Relaxed surfaces of MnN2Cu2 (R-3m)

Miller indices refer to the conventional cell with roughly a = 2.9 Å, c = 23.3 Å. A slab's termination, or an adsorbate's site, needn't be the most stable one. Unless it was free, the lattice is the bulk crystal's, which may come from another functional.

A (10-11) slab (10 Cu, 5 Mn and 10 N atoms, net moment 9.2 μB), relaxed in r2SCAN with the first 9 atoms held:
25
Lattice="2.7969 0 0 -1.3984 7.8072 0 0 0 25.3024" pbc="T T F"
Cu 0 3.254 10.741
N 0 1.394 10.935
N 0 7.165 11.958
Cu 0 5.305 12.152
Mn 0 0.501 12.651
Cu 1.398 3.504 13.151
N 1.398 1.645 13.344
N 1.398 7.415 14.368
Cu 1.398 5.555 14.561
N 0 6.432 7.209
Cu 0 4.684 7.838
Mn 1.398 7.451 7.85
N 1.398 0.973 8.329
Cu 1.398 2.801 8.652
N 1.398 6.877 9.58
Cu 1.398 5.038 9.914
Mn 1.398 0.272 10.239
Mn 1.398 0.73 15.063
Cu 0 3.772 15.389
N 0 1.932 15.722
Cu 0 6.008 16.65
N 1.398 0.029 16.973
Mn 0 1.359 17.452
Cu 1.398 4.125 17.464
N 1.398 2.377 18.093

A (10-14) slab (10 Cu, 5 Mn and 10 N atoms, net moment 9.1 μB), relaxed in r2SCAN with the first 7 atoms held:
25
Lattice="2.7969 0 0 0 8.4101 0 0 0 23.9895" pbc="T T F"
Cu 1.398 3.529 10.14
Cu 0 2.091 11.613
N 0 6.186 11.659
Mn 1.398 7.48 11.995
N 0 0.364 12.331
Cu 0 4.459 12.377
Cu 1.398 3.021 13.849
N 0 4.302 7.108
Mn 1.398 5.362 7.623
Cu 0 0.213 7.711
N 0 6.773 7.703
Cu 0 2.676 8.028
N 1.398 5.222 9.404
Cu 1.398 1.217 9.525
Mn 0 6.56 9.734
N 1.398 7.818 10.051
N 1.398 7.142 13.939
Mn 0 8.4 14.256
Cu 1.398 5.333 14.464
N 1.398 1.328 14.586
Cu 0 3.874 15.961
Cu 0 6.337 16.279
N 0 8.187 16.287
Mn 1.398 1.188 16.367
N 0 2.248 16.882

A (01-12) slab (20 Cu, 10 Mn and 20 N atoms, net moment 20.4 μB), relaxed in r2SCAN with the first 20 atoms held:
50
Lattice="5.5938 0 0 0 7.9314 0 0 0 26.1614" pbc="T T F"
Mn 0 6.945 10.9
Mn 2.797 6.945 10.9
Cu 0 3.742 11.883
Cu 2.797 3.742 11.883
N 1.398 7.824 11.907
N 4.195 7.824 11.907
Cu 1.398 1.724 12.288
Cu 4.195 1.724 12.288
N 0 5.573 12.264
N 2.797 5.573 12.264
Mn 1.398 6.452 13.271
Mn 4.195 6.452 13.271
Cu 1.398 3.249 14.254
Cu 4.195 3.249 14.254
N 0 7.331 14.278
N 2.797 7.331 14.278
N 1.398 5.08 14.635
N 4.195 5.08 14.635
Cu 0 1.23 14.659
Cu 2.797 1.23 14.659
N 4.453 2.165 7.223
N 5.28 7.044 7.194
Cu 0.254 3.186 7.891
Cu 3.034 3.201 7.908
N 2.506 0.121 8.048
Mn 4.398 0.621 7.956
Cu 4.477 5.609 8.092
Mn 0.964 7.213 8.371
N 2.981 0.449 9.212
N 0.06 0.458 9.345
Cu 1.54 4.236 9.607
N 1.362 6.106 9.701
Cu 4.221 4.089 9.911
N 4.161 5.975 9.942
Cu 0.151 2.142 10.148
Cu 2.728 2.121 10.142
Mn 2.798 5.975 15.614
Mn 5.587 6.05 15.584
Cu 0.243 2.79 16.341
Cu 2.726 2.875 16.419
Cu 1.476 0.72 16.712
N 1.355 6.772 16.779
N 4.198 6.911 16.764
Cu 4.234 0.904 16.86
N 2.835 4.597 17.281
Cu 4.42 3.342 18.04
Mn 3.988 5.783 18.147
Mn 1.488 5.608 18.153
N 5.471 4.849 18.544
N 2.728 6.247 19.224

A (11-20) slab (18 Cu, 9 Mn and 18 N atoms, net moment 16.1 μB), relaxed in r2SCAN with the first 15 atoms held:
45
Lattice="4.8443 0 0 1.6148 7.7653 0 0 0 25.4675" pbc="T T F"
Mn 2.422 0 11.335
N 4.037 1.066 11.335
Cu 4.037 2.936 11.335
Cu 2.422 4.83 11.335
N 2.422 6.7 11.335
Mn 0 0 12.734
N 1.615 1.066 12.734
Cu 1.615 2.936 12.734
Cu 4.844 4.83 12.734
N 4.844 6.7 12.734
Mn 2.422 0 14.132
N 4.037 1.066 14.132
Cu 4.037 2.936 14.132
Cu 2.422 4.83 14.132
N 2.422 6.7 14.132
N 1.238 0.939 6.793
N 5.221 6.826 6.793
Mn 0 0 7.416
Cu 1.482 2.682 7.581
Cu 4.977 5.083 7.581
Mn 2.422 0 8.448
N 3.991 1.107 8.489
N 2.468 6.658 8.489
Cu 4.052 2.984 8.695
Cu 2.407 4.782 8.695
N 1.632 1.031 9.851
N 4.827 6.734 9.851
Mn 0 0 10.004
Cu 1.6 2.904 10.07
Cu 4.859 4.862 10.07
Cu 1.6 2.904 15.398
Cu 4.859 4.862 15.398
Mn 0 0 15.463
N 1.632 1.031 15.616
N 4.827 6.734 15.616
Cu 4.052 2.984 16.772
Cu 2.407 4.782 16.772
Mn 2.422 0 17.019
N 3.991 1.107 16.979
N 2.468 6.658 16.979
Cu 1.482 2.682 17.886
Cu 4.977 5.083 17.886
Mn 0 0 18.052
N 1.238 0.939 18.675
N 5.221 6.826 18.675
